Relaxed structures from a DFT study of interstitial Al in GeSi3 (P-4m2)

They can include metastable forms and reference structures, such as a clean host or a free molecule. Learned potentials proposed many of the starting structures, and made any amorphous part.

A periodic cell (AlGe12Si36, charge +2, atomic moments summing to 0.5 μB), relaxed in DD-RSH-CAM:
49
Lattice="-3.8855 -7.7711 -5.4926 3.8855 -7.7711 5.4926 -7.7711 3.8855 5.4926" pbc="T T T"
Al -3.906 -7.768 -2.748
Si -5.845 -5.812 -2.742
Si -1.963 -11.662 -1.404
Si -5.815 -3.874 -1.396
Si -1.964 -3.884 -1.422
Si -5.946 -7.773 -1.319
Si -1.858 -7.769 -1.328
Ge -3.883 -11.664 0.011
Ge -7.766 -3.884 -0.014
Ge -3.877 -3.882 0.002
Ge -3.901 -7.777 0.069
Si -0.002 -13.501 1.311
Si -0.003 -2.036 1.315
Si -3.883 -9.745 1.414
Si 0.006 -9.716 1.422
Si -7.766 -5.794 1.402
Si -3.885 -5.8 1.404
Si -0.001 -5.831 1.425
Si -7.753 -1.95 1.37
Si -3.892 -1.938 1.377
Si -5.828 -9.71 2.745
Si -9.707 -5.837 2.748
Si -5.826 -5.825 2.746
Si -5.824 -1.952 2.74
Si -9.692 -1.931 2.729
Si -1.94 -9.708 2.753
Si -1.948 -5.835 2.755
Si 1.946 -5.835 2.761
Si -1.962 -1.965 2.752
Si -5.8 -11.656 4.065
Si -5.784 -7.77 4.064
Si -1.945 -7.774 4.093
Si 1.908 -7.781 4.087
Si -5.806 -3.886 4.08
Si -1.934 -3.902 4.102
Si -5.812 0.001 4.052
Ge -7.749 -7.664 5.409
Ge -7.765 -0.107 5.415
Ge -3.878 -7.769 5.498
Ge -0.012 -7.774 5.494
Ge -3.881 -3.889 5.494
Ge -7.677 -3.886 5.561
Ge -3.997 -0.008 5.596
Si -3.876 -5.829 6.876
Si -0.004 -5.842 6.874
Si -3.889 -1.982 6.914
Si -5.806 -5.831 8.232
Si -1.94 -5.823 8.226
Ge -3.882 -3.88 10.924

A periodic cell (AlGe12Si36, charge +1), relaxed in DD-RSH-CAM:
49
Lattice="-3.8855 -7.7711 -5.4926 3.8855 -7.7711 5.4926 -7.7711 3.8855 5.4926" pbc="T T T"
Al -3.909 -7.771 -2.754
Si -5.847 -5.815 -2.742
Si -1.946 -11.653 -1.406
Si -5.821 -3.879 -1.397
Si -1.952 -3.892 -1.432
Si -5.942 -7.779 -1.326
Si -1.873 -7.766 -1.338
Ge -3.876 -11.654 0.006
Ge -7.773 -3.882 -0.01
Ge -3.868 -3.888 -0.009
Ge -3.905 -7.774 0.073
Si -0.001 -13.505 1.317
Si 0.001 -2.037 1.319
Si -3.885 -9.734 1.422
Si 0.008 -9.713 1.409
Si -7.771 -5.803 1.405
Si -3.881 -5.8 1.411
Si 0.008 -5.832 1.418
Si -3.89 -1.953 1.381
Si -7.757 -1.94 1.377
Si -5.828 -9.708 2.747
Si -9.706 -5.835 2.749
Si -5.821 -5.808 2.741
Si -5.82 -1.954 2.741
Si -1.96 -1.975 2.749
Si -9.692 -1.922 2.729
Si -1.935 -9.714 2.752
Si -1.937 -5.829 2.755
Si 1.939 -5.834 2.776
Si -5.811 -11.657 4.058
Si -5.791 -7.756 4.051
Si -1.936 -7.774 4.083
Si 1.914 -7.783 4.082
Si -5.815 -3.882 4.095
Si -1.939 -3.899 4.101
Si -5.815 -0.009 4.06
Ge -7.741 -7.671 5.417
Ge -7.766 -0.102 5.419
Ge -3.877 -7.768 5.483
Ge -0.006 -7.779 5.497
Ge -3.886 -3.888 5.507
Ge -7.702 -3.882 5.558
Ge -3.981 -0.011 5.589
Si -3.881 -5.837 6.884
Si -0.004 -5.836 6.873
Si -3.898 -1.974 6.927
Si -5.815 -5.839 8.235
Si -1.937 -5.832 8.23
Ge -3.882 -3.882 10.924

A periodic cell (AlGe12Si36, charge +3), relaxed in DD-RSH-CAM:
49
Lattice="-3.8855 -7.7711 -5.4926 3.8855 -7.7711 5.4926 -7.7711 3.8855 5.4926" pbc="T T T"
Si -1.94 -9.737 -2.716
Si -5.924 -5.859 -2.654
Si -1.944 -5.849 -2.678
Si -1.969 -11.693 -1.408
Si -5.825 -7.822 -1.374
Si -1.94 -7.818 -1.377
Si -5.795 -3.876 -1.403
Si -1.944 -3.882 -1.381
Ge -0.046 -11.636 0.02
Ge -3.886 -7.788 0.011
Ge 0 -7.768 0.016
Ge -7.731 -3.932 0.006
Ge -3.886 -3.917 0.028
Ge -0.01 -3.902 0.021
Ge -0.035 -0.039 0.02
Si -3.851 -9.73 1.388
Si 0.025 -9.698 1.414
Si -7.799 -5.872 1.416
Si -3.855 -5.863 1.401
Si -0.01 -5.839 1.409
Si -3.853 -1.969 1.394
Si 0.017 -1.979 1.434
Si -0.091 -13.599 1.49
Si -7.684 -1.962 1.481
Si -5.82 -9.741 2.7
Si -1.928 -9.736 2.735
Si -5.818 -5.776 2.695
Si 1.929 -5.84 2.745
Si 1.943 -9.724 2.777
Si -1.937 -5.846 2.764
Si -5.728 -1.986 2.818
Si -1.933 -1.965 2.76
Si -5.821 -11.753 4.018
Si -5.833 -7.736 4.038
Si -1.906 -7.806 4.062
Si 1.923 -7.763 4.076
Si -5.82 -3.923 4.137
Si -1.932 -3.908 4.089
Si -5.837 -0.04 4.128
Al -5.838 -9.752 5.52
Ge -3.836 -7.774 5.495
Ge -0.001 -7.795 5.514
Ge -3.858 -3.894 5.501
Ge -0.009 -3.895 5.501
Ge -3.881 -0.024 5.503
Si -3.914 -5.829 6.902
Si 0.004 -5.839 6.871
Si -3.915 -1.961 6.9
Si -1.945 -5.946 8.193
